Relaxed point defects in Hf4ZrC5 (I4/m)

Each is one defect in a periodic cell, named by the atoms that it adds and removes. Nearby atoms may have rearranged, and its site needn't be the most stable one. Unless it was free, the lattice is the bulk crystal's, which may come from another functional.

Yb in place of one Hf atom (C40Hf31YbZr8, net moment 0.8 μB), relaxed in r2SCAN:
80
Lattice="-7.3598 7.3598 0 7.3598 0 9.3088 14.7197 14.7197 18.6176" pbc="T T T"
C -3.679 3.679 0.001
C -1.457 4.424 2.331
Hf -5.145 8.097 2.333
Hf 1.474 2.944 4.664
C 0.744 5.144 4.66
C -2.218 6.62 4.656
Hf -2.939 8.832 4.657
C 4.42 1.458 6.979
Zr 3.684 3.681 6.982
Hf 0.742 5.153 6.982
C 2.944 5.899 6.978
C 0.002 7.361 6.981
Hf 2.213 8.098 6.98
Hf -0.737 9.57 6.979
C -1.457 11.783 6.981
C 6.573 2.208 9.309
Hf 5.891 4.42 9.31
Hf 2.95 5.884 9.31
C 5.143 6.62 9.31
Zr 0.003 7.36 9.309
C 2.242 8.054 9.308
Hf 4.423 8.832 9.31
Yb 1.474 10.302 9.31
C 0.728 12.548 9.312
Hf 8.1 5.154 11.64
Hf 5.154 6.624 11.638
C 7.361 7.365 11.641
C 4.425 8.82 11.638
Hf 6.624 9.572 11.638
Zr 3.684 11.043 11.64
C 5.908 11.785 11.641
C 2.942 13.263 11.639
Hf 2.211 15.459 11.638
C 8.822 2.942 11.691
Hf 10.305 5.891 13.965
Zr 7.363 7.361 13.963
C 9.584 8.099 13.96
C 6.618 9.582 13.96
Hf 8.833 10.303 13.956
C 3.687 11.042 13.967
Hf 5.892 11.779 13.963
C 8.104 12.503 13.961
C 5.142 13.98 13.964
Hf 4.421 16.192 13.964
C 8.821 10.298 16.237
Hf 12.514 6.623 16.29
C 11.785 8.82 16.29
Zr 11.045 11.042 16.289
Hf 8.099 12.514 16.288
C 10.302 13.263 16.29
C 7.361 14.724 16.289
Hf 9.571 15.458 16.291
Hf 6.624 16.932 16.291
C 5.907 19.144 16.288
Zr 14.718 7.369 18.619
C 13.983 9.585 18.619
C 11.093 11.057 18.619
Hf 13.26 11.784 18.619
Hf 10.305 13.254 18.62
C 12.502 13.981 18.619
C 9.581 15.463 18.618
Hf 11.773 16.188 18.619
Hf 8.834 17.664 18.619
C 8.107 19.86 18.619
C 16.182 10.3 20.943
Hf 15.462 12.514 20.946
Hf 12.514 13.984 20.947
C 14.722 14.721 20.948
C 11.781 16.179 20.949
Hf 13.982 16.93 20.95
Zr 11.044 18.401 20.946
C 10.304 20.619 20.949
Hf 17.665 13.25 23.273
Zr 14.723 14.722 23.274
C 16.943 15.46 23.276
C 13.979 16.942 23.277
C 11.045 18.401 23.27
Hf 13.252 19.14 23.274
Hf 19.873 13.983 25.6
C 16.182 17.66 25.604

Yb in place of one Zr atom (C40Hf32YbZr7, net moment 0.8 μB), relaxed in r2SCAN:
80
Lattice="-7.3598 7.3598 0 7.3598 0 9.3088 14.7197 14.7197 18.6176" pbc="T T T"
C -1.458 4.426 2.332
Hf -5.148 8.1 2.329
Hf 1.474 2.944 4.656
C 0.745 5.138 4.653
C -2.22 6.621 4.653
Hf -2.939 8.832 4.655
C 0.002 7.36 6.945
C 4.424 1.461 6.982
Zr 3.683 3.682 6.982
Hf 0.741 5.152 6.982
C 2.942 5.902 6.981
Hf 2.213 8.099 6.982
Hf -0.736 9.571 6.981
C -1.457 11.785 6.98
C 6.609 2.257 9.311
C 3.683 3.682 9.31
Hf 5.889 4.424 9.31
Hf 2.944 5.892 9.31
C 5.143 6.622 9.31
Yb 0.003 7.361 9.31
C 2.259 8.113 9.311
Hf 4.426 8.835 9.31
Hf 1.473 10.303 9.311
C 0.742 12.501 9.31
C 8.822 2.941 11.638
Hf 8.1 5.152 11.638
Hf 5.153 6.624 11.638
C 7.363 7.361 11.635
C 4.427 8.822 11.64
Hf 6.626 9.572 11.637
Zr 3.684 11.042 11.637
C 5.904 11.782 11.639
C 2.94 13.261 11.639
Hf 2.213 15.459 11.637
Hf 10.305 5.891 13.964
Zr 7.363 7.362 13.96
C 9.586 8.103 13.962
C 6.622 9.584 13.963
Hf 8.833 10.303 13.964
C 3.683 11.042 13.964
Hf 5.892 11.78 13.964
C 8.104 12.499 13.966
C 5.14 13.98 13.966
Zr 7.363 14.721 13.969
Hf 4.421 16.192 13.965
Hf 12.513 6.624 16.292
C 11.786 8.822 16.289
C 8.822 10.301 16.29
Zr 11.043 11.041 16.291
Hf 8.1 12.511 16.292
C 10.299 13.261 16.288
C 7.363 14.722 16.294
Hf 9.573 15.459 16.291
Hf 6.626 16.931 16.291
C 5.903 19.142 16.29
C 13.984 9.582 18.619
C 11.043 11.041 18.619
Hf 13.253 11.78 18.618
Hf 10.301 13.248 18.619
C 12.467 13.97 18.618
Zr 7.363 14.722 18.619
C 9.583 15.461 18.619
Hf 11.782 16.191 18.618
Hf 8.837 17.659 18.619
C 8.116 19.826 18.617
C 16.183 10.298 20.948
Hf 15.462 12.512 20.948
Hf 12.513 13.984 20.947
C 11.783 16.181 20.948
Hf 13.985 16.931 20.946
Zr 11.043 18.402 20.946
C 10.302 20.622 20.947
C 14.723 14.723 20.984
Hf 17.665 13.251 23.274
C 16.946 15.462 23.276
C 13.981 16.945 23.276
C 11.043 18.401 23.273
Hf 13.252 19.139 23.272
Hf 19.873 13.983 25.6
C 16.184 17.657 25.597

Yb in place of one C atom (C39Hf32YbZr8), relaxed in r2SCAN:
80
Lattice="-7.3598 7.3598 0 7.3598 0 9.3088 14.7197 14.7197 18.6176" pbc="T T T"
Zr -7.356 7.358 0.001
C -1.405 4.437 2.25
Hf -5.107 8.076 2.355
Hf 1.486 2.915 4.676
C 0.768 5.15 4.689
C -2.197 6.623 4.654
Zr 0.011 7.398 4.695
Hf -2.919 8.836 4.654
Zr 3.618 3.649 6.929
C 4.425 1.461 6.982
Hf 0.736 5.166 6.999
C 2.94 5.907 6.985
C 0.007 7.371 6.986
Hf 2.253 8.076 6.956
Hf -0.714 9.612 7.017
C -1.405 11.797 7.062
C 6.653 2.317 9.31
Hf 5.339 4.235 9.311
Hf 2.874 5.894 9.31
C 5.205 6.554 9.31
C 2.257 8.076 9.31
Hf 4.452 8.821 9.31
Hf 1.644 10.076 9.31
Yb 0.165 12.328 9.307
C 8.84 2.971 11.616
Hf 5.202 6.605 11.609
C 7.391 7.338 11.623
C 4.443 8.816 11.638
Zr 3.701 11.047 11.634
Hf 2.222 15.446 11.64
Hf 6.615 9.6 11.676
C 5.917 11.783 11.651
C 2.965 13.268 11.657
Hf 8.193 5.182 11.919
Hf 8.846 10.275 13.944
Hf 5.886 11.784 13.946
C 8.128 12.51 13.931
Hf 10.367 5.904 14.005
C 9.6 8.115 13.982
C 6.637 9.588 13.965
C 3.709 11.048 13.977
C 5.163 13.983 13.966
Hf 4.441 16.195 13.966
Hf 8.193 12.542 16.008
Hf 12.562 6.605 16.32
C 11.803 8.816 16.291
C 8.839 10.331 16.313
Zr 11.06 11.047 16.295
C 10.325 13.268 16.272
C 7.391 14.698 16.306
Hf 9.582 15.446 16.289
Hf 6.615 16.96 16.253
C 5.917 19.143 16.278
Zr 14.718 7.631 18.619
C 13.966 9.607 18.619
C 11.079 11.032 18.619
Hf 13.259 11.798 18.619
Hf 10.445 13.279 18.619
C 12.498 13.983 18.619
C 9.591 15.474 18.619
Hf 11.738 16.137 18.619
Hf 8.769 17.686 18.619
C 10.828 18.335 18.619
C 8.091 19.882 18.619
Hf 15.456 12.526 20.93
C 14.727 14.731 20.943
C 11.784 16.181 20.947
Hf 14.006 16.972 20.912
C 10.3 20.626 20.944
C 16.177 10.307 20.961
Hf 12.541 14.007 20.967
Zr 10.977 18.369 21
Hf 17.727 13.264 23.232
Zr 14.731 14.758 23.233
C 16.96 15.475 23.255
C 13.997 16.948 23.273
C 11.069 18.407 23.26
Hf 13.246 19.144 23.291
Hf 19.901 14.007 25.579
C 16.177 17.666 25.585
